Relaxed structures from a DFT study of S substituting for Al at the coincidence interface of Al-terminated θ-CuAl2(001) with Ti(0001)

They can include metastable forms and reference structures, such as a clean host or a free molecule. Learned potentials proposed many of the starting structures, and made any amorphous part.

A periodic cell (Al59Cu30STi60), relaxed in r2SCAN with the first 33 atoms held:
150
Lattice="6.0007 6.0007 0 -12.0015 6.0007 0 -1.7239 -0.3663 21.6312" pbc="T T T"
Cu -4.832 5.656 0.276
Al -7.832 8.625 0.277
Al -4.163 10.399 0.41
Al -1.536 2.36 0.466
Ti 0.922 6.165 18.392
Ti -7.492 8.605 18.368
Ti -3.84 4.972 18.502
Ti -0.301 1.353 18.566
Ti -6.139 2.636 18.611
Ti 3.599 5.186 18.623
Ti -8.747 3.722 18.656
Ti -0.957 4.064 18.813
Ti -9.323 6.45 18.86
Ti -4.796 7.582 18.874
Ti 1.766 3.114 19.14
Ti -6.548 5.341 19.232
Ti -2.065 6.854 19.246
Ti -3.009 1.9 19.301
Ti -5.499 10.45 19.293
Cu -2.578 4.207 20.701
Cu 0.561 7.338 20.675
Cu -8.02 9.751 20.707
Al -4.906 3.702 20.839
Cu -11.01 6.674 20.825
Al 1.985 5.353 20.946
Al -6.831 7.6 20.859
Al -1.377 0.163 21.082
Al -0.518 2.738 21.098
Al -9.131 5.097 21.092
Al -7.426 2.849 21.201
Al -4.099 6.186 21.247
Cu -3.94 8.69 21.194
Al -0.828 5.589 21.53
Cu -3.82 7.804 1.312
Cu -6.869 10.846 1.312
Cu -0.998 4.816 1.383
Cu 2.058 7.734 1.388
Cu -10.002 7.778 1.391
Cu -6.725 4.509 1.487
Al -7.878 6.674 2.38
Al -5.973 8.675 2.471
Al 0.063 2.763 2.628
Al -2.994 3.783 2.585
Al 3.04 3.83 2.578
Al 1.091 5.723 2.64
Al -1.946 6.783 2.586
Al 4.122 6.763 2.637
Al -2.83 9.739 2.615
Al -10.814 5.701 2.671
Al -4.887 5.777 2.721
Al 0.045 8.595 2.719
Cu -6.875 10.732 3.732
Cu -3.896 1.737 3.801
Cu -6.912 4.77 3.848
Cu -0.949 4.759 3.758
Cu -9.889 7.753 3.77
Cu -3.938 7.816 3.778
Al -3.017 5.743 4.939
Al -7.859 8.722 4.935
Al 0.039 0.799 4.968
Al -1.873 2.697 4.963
Al -4.854 3.798 4.992
Al 1.13 3.833 4.954
Al -8.939 5.732 4.993
Al 3.054 5.672 4.962
Al -5.979 6.845 5.014
Al 0.026 6.825 4.967
Al -1.874 8.723 5.026
Al -4.86 9.822 4.974
Cu -0.96 4.798 6.111
Cu -3.926 1.705 6.207
Cu -6.902 4.769 6.237
Cu -9.934 7.776 6.161
Cu -3.93 7.813 6.208
Cu -6.881 10.757 6.16
Al -0.059 2.731 7.239
Al -1.873 6.886 7.242
Al -1.893 0.734 7.312
Al 3.174 3.713 7.339
Al -3.064 3.836 7.267
Al 1.152 5.579 7.318
Al -5.882 2.746 7.35
Al -10.846 5.739 7.388
Al -4.916 5.816 7.403
Al -7.864 6.836 7.357
Al -5.939 8.744 7.406
Al -2.891 9.809 7.48
Cu -1.088 4.901 8.459
Cu -3.838 1.643 8.624
Cu -9.979 7.815 8.587
Cu -6.855 4.729 8.688
Cu -3.897 7.84 8.688
Cu -6.826 10.774 8.657
Al -0.306 1.148 9.506
Al -1.407 8.261 9.539
Al 0.668 3.691 9.689
Al 3.025 5.183 9.655
Al -3.271 5.73 9.694
Al -8.872 5.837 9.7
Al -4.715 9.978 9.687
Al -2.168 3.206 9.756
Al -7.844 8.65 9.76
Al -5.88 6.718 9.887
Al -4.946 3.566 9.96
S 0.801 6.617 10.299
Ti -1.148 5.518 11.212
Ti -3.129 1.285 11.398
Ti -10.239 7.801 11.366
Ti -7.102 4.297 11.493
Ti -3.168 8.082 11.505
Ti -6.687 11.554 11.57
Ti 1.43 4.924 11.938
Ti -7.782 6.928 11.918
Ti -5.875 8.836 11.862
Ti -0.759 2.564 12.02
Ti -3.336 3.959 12.118
Ti -9.815 4.887 12.15
Ti 0.037 7.819 12.168
Ti -4.841 6.058 12.383
Ti -8.373 9.556 12.381
Ti -2.082 6.967 13.893
Ti -1.001 4.516 13.968
Ti 3.771 5.7 13.978
Ti -3.147 2.242 14.074
Ti 1.458 3.333 14.085
Ti -5.599 3.486 14.097
Ti -9.447 6.87 14.054
Ti -4.497 8.098 14.149
Ti -5.753 10.552 14.092
Ti -8.343 3.611 14.16
Ti -6.877 5.776 14.179
Ti -0.085 1.182 14.437
Ti 1.141 6.094 14.373
Ti -7.18 8.339 14.55
Ti -3.576 4.91 14.734
Ti -0.293 7.572 16.006
Ti -8.678 9.93 16.118
Ti -9.841 5.04 16.196
Ti -1.455 2.749 16.34
Ti -5.111 6.351 16.372
Ti -3.029 0.596 16.486
Ti -6.685 4.169 16.588
Ti 0.726 4.235 16.606
Ti -1.724 5.433 16.636
Ti -10.239 7.717 16.612
Ti -4.153 3.004 16.703
Ti -12.508 5.417 16.672
Ti -7.738 6.599 16.657
Ti -2.912 7.893 16.678
Ti -5.405 8.999 16.651

A periodic cell (Al59Cu30STi60), relaxed in r2SCAN with the first 33 atoms held:
150
Lattice="6.0007 6.0007 0 -12.0015 6.0007 0 -1.7239 -0.3663 21.6312" pbc="T T T"
Cu -4.832 5.656 0.276
Al -7.832 8.625 0.277
Al -4.163 10.399 0.41
Al -1.536 2.36 0.466
Ti 0.922 6.165 18.392
Ti -7.492 8.605 18.368
Ti -3.84 4.972 18.502
Ti -0.301 1.353 18.566
Ti -6.139 2.636 18.611
Ti 3.599 5.186 18.623
Ti -8.747 3.722 18.656
Ti -0.957 4.064 18.813
Ti -9.323 6.45 18.86
Ti -4.796 7.582 18.874
Ti 1.766 3.114 19.14
Ti -6.548 5.341 19.232
Ti -2.065 6.854 19.246
Ti -3.009 1.9 19.301
Ti -5.499 10.45 19.293
Cu -2.578 4.207 20.701
Cu 0.561 7.338 20.675
Cu -8.02 9.751 20.707
Al -4.906 3.702 20.839
Cu -11.01 6.674 20.825
Al 1.985 5.353 20.946
Al -6.831 7.6 20.859
Al -1.377 0.163 21.082
Al -0.518 2.738 21.098
Al -9.131 5.097 21.092
Al -7.426 2.849 21.201
Al -4.099 6.186 21.247
Cu -3.94 8.69 21.194
Al -0.828 5.589 21.53
Cu -3.754 7.802 1.318
Cu -6.803 10.853 1.304
Cu -0.844 4.788 1.394
Cu -9.941 7.783 1.38
Cu 2.125 7.767 1.397
Cu -6.661 4.518 1.495
Al -7.775 6.685 2.369
Al -5.878 8.674 2.446
Al -1.789 0.759 2.626
Al 0.144 2.74 2.629
Al -2.851 3.801 2.616
Al 3.147 3.843 2.582
Al 1.218 5.755 2.648
Al -1.824 6.786 2.558
Al -2.738 9.753 2.613
Al -10.712 5.704 2.655
Al -4.745 5.762 2.729
Al 0.148 8.617 2.757
Cu -9.745 7.744 3.734
Cu -6.751 10.736 3.717
Cu -3.761 1.774 3.816
Cu -0.797 4.785 3.767
Cu -3.796 7.811 3.781
Cu -6.768 4.785 3.86
Al 0.191 0.812 4.936
Al 1.308 3.827 4.901
Al -7.696 8.716 4.9
Al -4.721 9.817 4.94
Al -1.702 2.741 4.959
Al -4.688 3.84 5.026
Al -8.767 5.733 4.997
Al 3.201 5.714 4.965
Al -2.812 5.76 4.974
Al 0.2 6.849 5.012
Al -1.698 8.732 5.048
Al -5.784 6.835 5.054
Cu -0.722 4.794 6.124
Cu -9.728 7.773 6.11
Cu -6.731 10.765 6.13
Cu -3.702 1.822 6.217
Cu -3.724 7.81 6.195
Cu -6.685 4.794 6.271
Al 0.234 2.721 7.213
Al -1.67 0.826 7.261
Al -10.662 5.701 7.297
Al 1.413 5.693 7.272
Al -8.699 9.754 7.311
Al -2.725 3.893 7.415
Al -7.647 6.819 7.388
Al -1.644 6.825 7.356
Al -5.763 8.746 7.379
Al -2.72 9.846 7.418
Al -5.675 2.781 7.455
Al -4.646 5.814 7.473
Cu -0.597 4.721 8.507
Cu -9.72 7.7 8.513
Cu -3.685 7.84 8.638
Cu -6.681 10.808 8.577
Cu -3.651 1.799 8.665
Cu -6.656 4.78 8.781
Al 0 1.106 9.418
Al 1.398 3.694 9.533
Al 3.251 5.626 9.532
Al 0.444 6.604 9.638
Al -1.508 8.551 9.561
Al -4.439 4.063 9.73
Al -8.797 5.719 9.677
Al -7.774 8.764 9.737
Al -4.695 9.878 9.691
Al -1.836 3.111 9.919
Al -5.567 6.861 9.924
Ti -2.391 5.952 9.964
Ti -10.169 7.688 11.341
Ti -6.69 11.475 11.412
Ti -3.516 1.205 11.512
Ti -7.128 4.279 11.606
Ti -3.362 8.12 11.582
Ti 0.13 4.722 11.669
Ti -7.629 6.902 11.844
Ti -6.049 8.959 11.885
S -4.871 3.207 11.98
Ti 3.105 4 11.969
Ti -0.494 7.367 12.045
Ti -2.693 4.421 12.138
Ti -9.823 4.905 12.129
Ti -0.818 2.113 12.225
Ti -4.941 5.836 12.402
Ti 3.745 5.789 13.88
Ti -2.3 6.817 13.913
Ti -3.322 2.292 14.048
Ti 1.408 3.349 14.014
Ti -9.52 6.892 14.02
Ti -5.847 3.383 14.146
Ti -4.74 8.026 14.12
Ti -5.794 10.613 14.076
Ti -8.54 3.528 14.201
Ti -1.042 4.373 14.16
Ti -7.011 5.747 14.183
Ti 1.104 6.014 14.167
Ti -7.404 8.476 14.373
Ti -0.107 1.201 14.653
Ti -3.694 4.858 14.835
Ti -0.379 7.478 16.021
Ti -8.765 9.97 16.103
Ti -9.91 5.08 16.208
Ti -1.597 2.717 16.446
Ti -5.2 6.323 16.415
Ti 2.878 6.586 16.44
Ti -6.814 4.155 16.598
Ti 0.655 4.239 16.581
Ti -7.796 6.665 16.603
Ti -10.263 7.753 16.625
Ti -5.488 8.988 16.595
Ti -4.276 2.975 16.703
Ti -12.576 5.402 16.664
Ti -1.802 5.414 16.69
Ti -2.993 7.857 16.668

A periodic cell (Al60Cu30Ti60), relaxed in r2SCAN with the first 33 atoms held:
150
Lattice="6.0007 6.0007 0 -12.0015 6.0007 0 -1.7239 -0.3663 21.6312" pbc="T T T"
Cu -4.832 5.656 0.276
Al -7.832 8.625 0.277
Al -4.163 10.399 0.41
Al -1.536 2.36 0.466
Ti 0.922 6.165 18.392
Ti -7.492 8.605 18.368
Ti -3.84 4.972 18.502
Ti -0.301 1.353 18.566
Ti -6.139 2.636 18.611
Ti 3.599 5.186 18.623
Ti -8.747 3.722 18.656
Ti -0.957 4.064 18.813
Ti -9.323 6.45 18.86
Ti -4.796 7.582 18.874
Ti 1.766 3.114 19.14
Ti -6.548 5.341 19.232
Ti -2.065 6.854 19.246
Ti -3.009 1.9 19.301
Ti -5.499 10.45 19.293
Cu -2.578 4.207 20.701
Cu 0.561 7.338 20.675
Cu -8.02 9.751 20.707
Al -4.906 3.702 20.839
Cu -11.01 6.674 20.825
Al 1.985 5.353 20.946
Al -6.831 7.6 20.859
Al -1.377 0.163 21.082
Al -0.518 2.738 21.098
Al -9.131 5.097 21.092
Al -7.426 2.849 21.201
Al -4.099 6.186 21.247
Cu -3.94 8.69 21.194
Al -0.828 5.589 21.53
Cu -3.75 7.813 1.305
Cu -6.805 10.868 1.291
Cu -0.836 4.798 1.393
Cu -9.941 7.797 1.376
Cu 2.117 7.803 1.393
Cu -6.658 4.523 1.491
Al -7.771 6.696 2.359
Al -5.876 8.688 2.423
Al -1.821 6.8 2.543
Al -1.794 0.771 2.615
Al 0.14 2.753 2.629
Al -2.841 3.826 2.612
Al 3.138 3.866 2.562
Al -10.712 5.721 2.638
Al 1.219 5.783 2.643
Al -2.736 9.774 2.604
Al -4.74 5.778 2.719
Al 0.149 8.632 2.764
Cu -9.744 7.762 3.722
Cu -6.752 10.752 3.692
Cu -3.751 1.802 3.81
Cu -6.759 4.804 3.849
Cu -0.786 4.809 3.769
Cu -3.794 7.832 3.758
Al 0.188 0.833 4.913
Al 1.317 3.851 4.893
Al 3.199 5.738 4.949
Al -7.695 8.731 4.873
Al -4.717 9.843 4.906
Al -1.693 2.778 4.962
Al -4.674 3.87 5.027
Al -8.759 5.751 4.983
Al -2.803 5.786 4.958
Al -5.78 6.856 5.035
Al 0.22 6.878 5.008
Al -1.686 8.753 5.027
Cu -0.705 4.833 6.135
Cu -9.732 7.787 6.09
Cu -6.734 10.78 6.094
Cu -3.685 1.863 6.213
Cu -3.722 7.84 6.159
Cu -6.668 4.817 6.253
Al -1.649 0.846 7.217
Al 0.239 2.753 7.203
Al 3.29 3.758 7.269
Al -10.676 5.71 7.269
Al 1.421 5.76 7.281
Al -1.612 6.906 7.305
Al -5.768 8.769 7.33
Al -2.694 3.933 7.445
Al -7.643 6.833 7.369
Al -2.714 9.887 7.373
Al -5.624 2.844 7.487
Al -4.624 5.83 7.458
Cu -0.532 4.817 8.519
Cu -9.726 7.673 8.481
Cu -6.686 10.814 8.533
Cu -3.684 7.894 8.573
Cu -3.565 1.827 8.667
Cu -6.646 4.837 8.767
Al -0.073 1.13 9.409
Al 3.201 5.538 9.429
Al 1.356 3.62 9.53
Al -8.784 5.673 9.65
Al -1.539 8.627 9.567
Al 0.512 6.82 9.733
Al -7.79 8.756 9.7
Al -4.74 9.881 9.67
Al -4.476 4.097 9.803
Ti -2.391 6.01 9.842
Al -1.828 3.207 9.937
Al -5.572 6.945 9.856
Ti -10.082 7.593 11.246
Ti -6.695 11.467 11.38
Ti -3.09 1.007 11.545
Ti 0.081 4.777 11.529
Ti -3.446 8.116 11.531
Ti -7.137 4.221 11.682
Ti -7.598 6.861 11.834
Ti 2.997 4.012 11.9
Ti -6.128 8.991 11.872
Ti -0.874 7.293 12.001
Ti -0.565 2.183 12.131
Al -4.744 2.958 12.098
Ti -2.611 4.593 12.116
Ti -9.858 4.906 12.098
Ti -4.962 5.82 12.303
Ti 1.152 6.213 13.835
Ti 3.766 5.633 13.888
Ti 1.404 3.41 14.05
Ti -9.573 6.888 13.996
Ti -2.986 2.267 14.094
Ti -1.007 4.408 14.136
Ti -2.377 6.8 14.122
Ti -4.836 7.95 14.095
Ti -5.769 10.553 14.111
Ti -6.059 3.138 14.229
Ti -7.05 5.673 14.182
Ti -2.682 9.516 14.193
Ti -7.45 8.438 14.39
Ti -0.173 1.209 14.613
Ti -3.845 4.726 14.648
Ti -0.359 7.267 16.098
Ti -8.754 9.913 16.188
Ti -9.924 5.079 16.257
Ti -5.195 6.273 16.387
Ti 2.808 6.547 16.383
Ti -1.575 2.675 16.496
Ti -6.884 4.11 16.601
Ti 0.638 4.292 16.568
Ti -1.943 5.327 16.633
Ti -7.803 6.65 16.605
Ti -10.3 7.753 16.6
Ti -5.506 8.965 16.581
Ti -4.299 2.962 16.663
Ti -12.592 5.408 16.656
Ti -2.998 7.853 16.699

A slab (Al59Cu30STi60, net moment 6.5 μB), relaxed in r2SCAN with the first 33 atoms held:
150
Lattice="6.0007 6.0007 0 -12.0015 6.0007 0 0 0 32.61" pbc="T T F"
Ti -7.492 8.605 13.248
Ti 0.922 6.165 13.272
Ti -0.301 1.353 13.446
Ti -3.84 4.972 13.382
Ti 3.599 5.186 13.503
Ti -0.138 8.637 13.491
Ti -2.746 9.723 13.536
Ti -0.957 4.064 13.693
Ti -9.323 6.45 13.74
Ti -4.796 7.582 13.754
Ti 1.766 3.114 14.02
Ti -6.548 5.341 14.112
Ti -2.065 6.854 14.126
Ti -3.009 1.9 14.181
Ti -5.499 10.45 14.173
Cu -2.578 4.207 15.581
Cu 0.561 7.338 15.555
Cu -8.02 9.751 15.587
Al -4.906 3.702 15.719
Cu -11.01 6.674 15.705
Al -6.831 7.6 15.739
Al 1.985 5.353 15.826
Al -0.518 2.738 15.978
Al -9.131 5.097 15.972
Al 4.624 6.164 15.962
Al -4.099 6.186 16.127
Cu -3.94 8.69 16.074
Al -1.425 8.85 16.081
Al -0.828 5.589 16.41
Cu -6.556 5.29 16.787
Al -9.556 8.259 16.788
Al -5.887 10.033 16.922
Al -3.26 1.994 16.977
Ti -2.142 5.584 6.493
Ti -7.03 4.195 6.625
Ti 2.48 6.782 6.65
Ti 1.303 1.801 6.703
Ti 0.712 4.71 6.695
Ti 5.415 5.876 6.682
Ti -7.879 7.079 6.691
Ti -3.021 8.3 6.704
Ti -5.909 8.975 6.739
Ti -3.979 3.6 6.794
Ti -1.337 2.505 7.039
Ti -9.726 4.929 7.023
Ti 3.454 3.721 7.109
Ti -0.158 7.315 7.094
Ti -4.884 6.176 7.162
Ti -5.758 3.296 8.897
Ti -1.033 4.472 8.862
Ti 3.785 5.667 8.858
Ti -6.852 5.79 8.935
Ti -3.249 2.195 9.024
Ti 1.505 3.342 8.955
Ti -9.428 6.828 8.952
Ti -2.105 6.993 8.964
Ti -4.584 8.094 9
Ti -5.667 10.604 8.951
Ti 1.143 6.019 9.186
Ti -2.451 9.675 9.191
Ti -0.111 1.257 9.265
Ti -7.252 8.428 9.252
Ti -3.654 4.854 9.353
Ti 3.296 3.899 11.036
Ti -0.281 7.497 10.977
Ti -1.499 2.717 11.232
Ti -9.885 5.05 11.229
Ti -5.094 6.324 11.204
Ti -6.712 4.166 11.437
Ti 2.925 6.586 11.381
Ti 0.683 4.22 11.471
Ti -1.815 5.381 11.46
Ti -7.738 6.627 11.468
Ti -10.266 7.713 11.487
Ti -5.46 8.986 11.488
Ti -6.547 11.444 11.509
Ti -4.182 3.03 11.554
Ti -2.933 7.879 11.588
Cu 3.386 4.491 17.816
Cu -5.542 7.425 17.826
Cu 0.261 1.409 17.883
Cu -2.732 4.466 17.908
Cu 0.333 7.379 17.909
Cu -2.449 10.132 17.981
Al -9.61 6.308 18.859
Al -7.692 8.316 18.954
Al -1.66 2.43 19.14
Al -4.698 3.417 19.131
Al 1.283 3.482 19.055
Al -3.661 6.425 19.116
Al -4.559 9.357 19.112
Al -6.603 5.395 19.229
Al -0.663 5.387 19.175
Al 2.391 6.416 19.162
Al -1.686 8.227 19.24
Al -6.557 11.335 19.156
Cu 0.372 1.392 20.237
Cu 3.371 4.372 20.23
Cu -8.648 4.402 20.324
Cu -2.677 4.403 20.314
Cu -5.665 7.436 20.282
Cu 0.373 7.395 20.331
Al 2.367 2.38 21.439
Al -10.685 5.359 21.444
Al 4.281 6.445 21.449
Al -3.607 2.356 21.524
Al -6.605 3.445 21.535
Al -0.6 3.48 21.509
Al -4.72 5.374 21.507
Al 1.306 5.357 21.513
Al -1.68 6.435 21.549
Al -7.722 6.473 21.504
Al -3.596 8.333 21.535
Al -6.62 9.444 21.456
Cu 0.327 1.399 22.61
Cu -8.653 4.41 22.705
Cu -2.664 4.424 22.715
Cu 3.336 4.411 22.66
Cu -5.667 7.418 22.7
Cu 0.349 7.411 22.741
Al -1.76 2.315 23.796
Al -9.643 6.472 23.784
Al -7.729 8.357 23.794
Al -6.605 11.322 23.768
Al 1.306 3.408 23.884
Al -4.729 3.494 23.868
Al -0.578 5.327 23.941
Al -6.651 5.42 23.938
Al -3.636 6.477 23.87
Al -1.732 8.39 23.903
Al -4.697 9.463 23.857
Al 2.268 6.322 24.014
Cu 0.272 1.376 25.011
Cu 3.323 4.301 25.12
Cu -2.627 4.384 25.178
Cu -8.66 4.456 25.183
Cu -5.747 7.445 25.192
Cu 0.281 7.432 25.171
Al -8.06 6.778 26.045
Al -3.595 2.268 26.087
Al -6.533 3.54 26.129
Al -10.698 5.449 26.125
Al 4.261 6.365 26.055
Al -1.84 6.546 26.098
Al -3.666 8.39 26.144
Al -6.553 9.598 26.083
Al -4.7 5.395 26.151
Al -0.908 3.08 26.365
Al 1.97 2.588 26.456
S 0.561 3.519 27.95

A slab (Al59Cu30STi60, net moment 9.4 μB), relaxed in r2SCAN with the first 33 atoms held:
150
Lattice="6.0007 6.0007 0 -12.0015 6.0007 0 0 0 32.61" pbc="T T F"
Ti -7.492 8.605 13.248
Ti 0.922 6.165 13.272
Ti -0.301 1.353 13.446
Ti -3.84 4.972 13.382
Ti 3.599 5.186 13.503
Ti -0.138 8.637 13.491
Ti -2.746 9.723 13.536
Ti -0.957 4.064 13.693
Ti -9.323 6.45 13.74
Ti -4.796 7.582 13.754
Ti 1.766 3.114 14.02
Ti -6.548 5.341 14.112
Ti -2.065 6.854 14.126
Ti -3.009 1.9 14.181
Ti -5.499 10.45 14.173
Cu -2.578 4.207 15.581
Cu 0.561 7.338 15.555
Cu -8.02 9.751 15.587
Al -4.906 3.702 15.719
Cu -11.01 6.674 15.705
Al -6.831 7.6 15.739
Al 1.985 5.353 15.826
Al -0.518 2.738 15.978
Al -9.131 5.097 15.972
Al 4.624 6.164 15.962
Al -4.099 6.186 16.127
Cu -3.94 8.69 16.074
Al -1.425 8.85 16.081
Al -0.828 5.589 16.41
Cu -6.556 5.29 16.787
Al -9.556 8.259 16.788
Al -5.887 10.033 16.922
Al -3.26 1.994 16.977
S 2.918 5.053 5.166
Ti 5.087 5.739 6.4
Ti 0.771 4.649 6.531
Ti -2.053 5.547 6.502
Ti -7.006 4.245 6.613
Ti 2.486 6.886 6.634
Ti -2.987 8.314 6.719
Ti -5.929 8.91 6.733
Ti 1.184 1.553 6.798
Ti -3.957 3.69 6.823
Ti -7.893 7.06 6.757
Ti -9.719 4.917 7.038
Ti -1.303 2.501 7.072
Ti 3.486 3.701 7.114
Ti -0.147 7.346 7.146
Ti -4.862 6.208 7.186
Ti -5.72 10.649 8.848
Ti -5.742 3.325 8.903
Ti 1.475 3.306 8.892
Ti -1.02 4.476 8.861
Ti 3.794 5.722 8.901
Ti -6.82 5.804 8.949
Ti -3.265 2.217 9.04
Ti -9.392 6.828 9.01
Ti -2.101 6.996 8.973
Ti -4.561 8.139 9.009
Ti 1.161 5.977 9.148
Ti -2.422 9.687 9.19
Ti -0.077 1.239 9.324
Ti -7.224 8.434 9.28
Ti -3.636 4.871 9.393
Ti -0.253 7.498 10.95
Ti 3.278 3.906 11.002
Ti -1.501 2.718 11.22
Ti -9.899 5.053 11.202
Ti -5.081 6.345 11.211
Ti -6.699 4.169 11.446
Ti 2.92 6.59 11.397
Ti 0.684 4.212 11.457
Ti -1.794 5.389 11.472
Ti -7.729 6.623 11.484
Ti -10.244 7.719 11.518
Ti -5.446 8.995 11.499
Ti -6.557 11.43 11.493
Ti -4.175 3.035 11.571
Ti -2.913 7.889 11.592
Cu 3.399 4.489 17.818
Cu -5.542 7.427 17.829
Cu 0.261 1.407 17.888
Cu -2.723 4.46 17.903
Cu 0.329 7.382 17.898
Cu -2.449 10.145 17.988
Al -9.612 6.312 18.866
Al -7.69 8.32 18.963
Al -1.661 2.41 19.15
Al -4.708 3.426 19.116
Al 1.297 3.471 19.067
Al -3.66 6.425 19.113
Al 2.388 6.402 19.146
Al -4.551 9.36 19.111
Al -6.607 5.408 19.231
Al -0.649 5.376 19.164
Al -1.684 8.238 19.229
Al -6.546 11.338 19.167
Cu 3.384 4.377 20.235
Cu 0.384 1.388 20.258
Cu -8.649 4.414 20.336
Cu -2.676 4.4 20.296
Cu -5.666 7.447 20.289
Cu 0.377 7.397 20.308
Al -9.614 8.373 21.441
Al -3.589 2.351 21.507
Al -6.596 3.45 21.527
Al -0.604 3.46 21.497
Al -10.676 5.376 21.492
Al -4.711 5.378 21.502
Al 1.318 5.357 21.487
Al -1.696 6.449 21.5
Al -7.714 6.48 21.52
Al 4.31 6.451 21.48
Al -3.601 8.351 21.54
Al -6.607 9.454 21.481
Cu 0.354 1.414 22.668
Cu -8.648 4.412 22.72
Cu -2.651 4.42 22.694
Cu 3.359 4.416 22.66
Cu -5.653 7.421 22.705
Cu 0.36 7.41 22.707
Al 1.323 3.472 23.803
Al -0.567 5.36 23.819
Al -6.599 11.365 23.832
Al -1.7 2.357 23.87
Al -4.7 3.463 23.858
Al -6.608 5.381 23.888
Al 2.356 6.407 23.937
Al -9.619 6.469 23.871
Al -3.597 6.461 23.868
Al -7.709 8.356 23.853
Al -1.702 8.361 23.887
Al -4.697 9.461 23.892
Cu 0.318 1.432 25.139
Cu -2.627 4.375 25.145
Cu 3.346 4.388 25.107
Cu 0.333 7.406 25.138
Cu -8.654 4.393 25.193
Cu -5.672 7.421 25.182
Al -0.328 3.72 26.007
Al -3.574 2.292 26.099
Al 2.373 2.379 26.131
Al -6.522 3.491 26.119
Al -4.681 5.348 26.132
Al -1.682 6.425 26.146
Al -7.799 6.524 26.101
Al 4.258 6.457 26.098
Al -3.539 8.257 26.106
Al -6.6 9.538 26.113
Al -4.74 11.369 26.126

A slab (Al59Cu30STi60, net moment 6.5 μB), relaxed in r2SCAN with the first 33 atoms held:
150
Lattice="6.0007 6.0007 0 -12.0015 6.0007 0 0 0 32.61" pbc="T T F"
Ti -7.492 8.605 13.248
Ti 0.922 6.165 13.272
Ti -0.301 1.353 13.446
Ti -3.84 4.972 13.382
Ti 3.599 5.186 13.503
Ti -0.138 8.637 13.491
Ti -2.746 9.723 13.536
Ti -0.957 4.064 13.693
Ti -9.323 6.45 13.74
Ti -4.796 7.582 13.754
Ti 1.766 3.114 14.02
Ti -6.548 5.341 14.112
Ti -2.065 6.854 14.126
Ti -3.009 1.9 14.181
Ti -5.499 10.45 14.173
Cu -2.578 4.207 15.581
Cu 0.561 7.338 15.555
Cu -8.02 9.751 15.587
Al -4.906 3.702 15.719
Cu -11.01 6.674 15.705
Al -6.831 7.6 15.739
Al 1.985 5.353 15.826
Al -0.518 2.738 15.978
Al -9.131 5.097 15.972
Al 4.624 6.164 15.962
Al -4.099 6.186 16.127
Cu -3.94 8.69 16.074
Al -1.425 8.85 16.081
Al -0.828 5.589 16.41
Cu -6.556 5.29 16.787
Al -9.556 8.259 16.788
Al -5.887 10.033 16.922
Al -3.26 1.994 16.977
Ti -2.149 5.582 6.498
Ti -7.036 4.196 6.624
Ti 2.476 6.779 6.648
Ti 1.297 1.799 6.703
Ti 0.706 4.708 6.694
Ti 5.409 5.876 6.682
Ti -7.883 7.08 6.691
Ti -3.024 8.299 6.705
Ti -5.913 8.975 6.737
Ti -3.988 3.597 6.79
Ti -1.342 2.506 7.038
Ti -9.73 4.928 7.021
Ti 3.449 3.721 7.109
Ti -0.163 7.313 7.094
Ti -4.891 6.174 7.16
Ti -5.763 3.295 8.896
Ti -1.036 4.47 8.864
Ti 3.781 5.667 8.858
Ti -6.857 5.791 8.934
Ti -5.67 10.605 8.949
Ti -3.254 2.195 9.021
Ti 1.502 3.341 8.954
Ti -9.432 6.826 8.951
Ti -2.108 6.993 8.965
Ti -4.588 8.093 8.999
Ti 1.14 6.019 9.184
Ti -2.456 9.676 9.191
Ti -0.116 1.258 9.264
Ti -3.657 4.854 9.349
Ti -7.256 8.428 9.251
Ti 3.293 3.898 11.037
Ti -0.283 7.496 10.978
Ti -1.502 2.715 11.234
Ti -9.889 5.049 11.233
Ti -5.096 6.323 11.203
Ti -6.716 4.165 11.437
Ti 2.921 6.586 11.38
Ti 0.68 4.22 11.47
Ti -1.818 5.38 11.46
Ti -7.74 6.627 11.469
Ti -10.269 7.713 11.486
Ti -5.464 8.985 11.487
Ti -6.55 11.444 11.508
Ti -4.185 3.032 11.552
Ti -2.935 7.878 11.587
Cu 3.394 4.482 17.816
Cu -5.544 7.429 17.824
Cu 0.259 1.408 17.89
Cu -2.722 4.454 17.906
Cu 0.322 7.381 17.898
Cu -2.456 10.138 17.982
Al -9.612 6.315 18.874
Al -7.694 8.317 18.952
Al -1.674 2.401 19.147
Al -4.715 3.428 19.105
Al 1.286 3.476 19.059
Al -3.681 6.409 19.115
Al 2.38 6.396 19.134
Al -4.565 9.361 19.117
Al -6.612 5.401 19.231
Al -0.65 5.368 19.165
Al -1.691 8.23 19.221
Al -6.561 11.342 19.164
Cu 3.373 4.368 20.227
Cu 0.378 1.39 20.26
Cu -8.656 4.402 20.327
Cu -2.677 4.401 20.307
Cu -5.678 7.444 20.284
Cu 0.372 7.394 20.298
Al -3.59 2.355 21.485
Al -6.615 3.444 21.521
Al -0.617 3.458 21.496
Al 1.299 5.333 21.469
Al -10.69 5.362 21.472
Al -4.712 5.386 21.515
Al 4.308 6.434 21.474
Al -7.72 6.468 21.511
Al -1.719 6.457 21.521
Al -9.622 8.363 21.453
Al -3.629 8.353 21.549
Al -6.605 9.446 21.476
Cu 3.35 4.402 22.643
Cu 0.331 1.399 22.662
Cu -8.682 4.394 22.71
Cu -2.671 4.421 22.713
Cu -5.664 7.411 22.713
Cu 0.348 7.396 22.672
Al -4.726 3.446 23.82
Al 1.311 3.443 23.831
Al -6.626 5.342 23.814
Al -0.606 5.345 23.845
Al -9.62 6.455 23.842
Al 2.426 6.453 23.803
Al -7.712 8.354 23.843
Al -6.555 11.297 23.809
Al -1.707 2.368 23.858
Al -1.699 8.363 23.935
Al -3.637 6.456 23.967
Al -4.623 9.328 24.03
Cu 0.344 1.4 25.13
Cu -8.626 4.413 25.134
Cu 3.368 4.392 25.113
Cu 0.357 7.385 25.071
Cu -2.703 4.432 25.195
Cu -5.709 7.319 25.173
Al -3.61 2.298 26.09
Al -0.555 3.521 26.078
Al -5.027 5.047 26.065
Al 1.317 5.345 26.071
Al 4.27 6.47 26.069
Al -9.568 8.322 26.101
Al -6.566 9.463 26.111
Al -4.72 11.314 26.107
Al -7.751 6.432 26.161
Al -1.631 6.383 26.21
Al -0.882 9.159 26.481
S -1.849 7.732 27.937
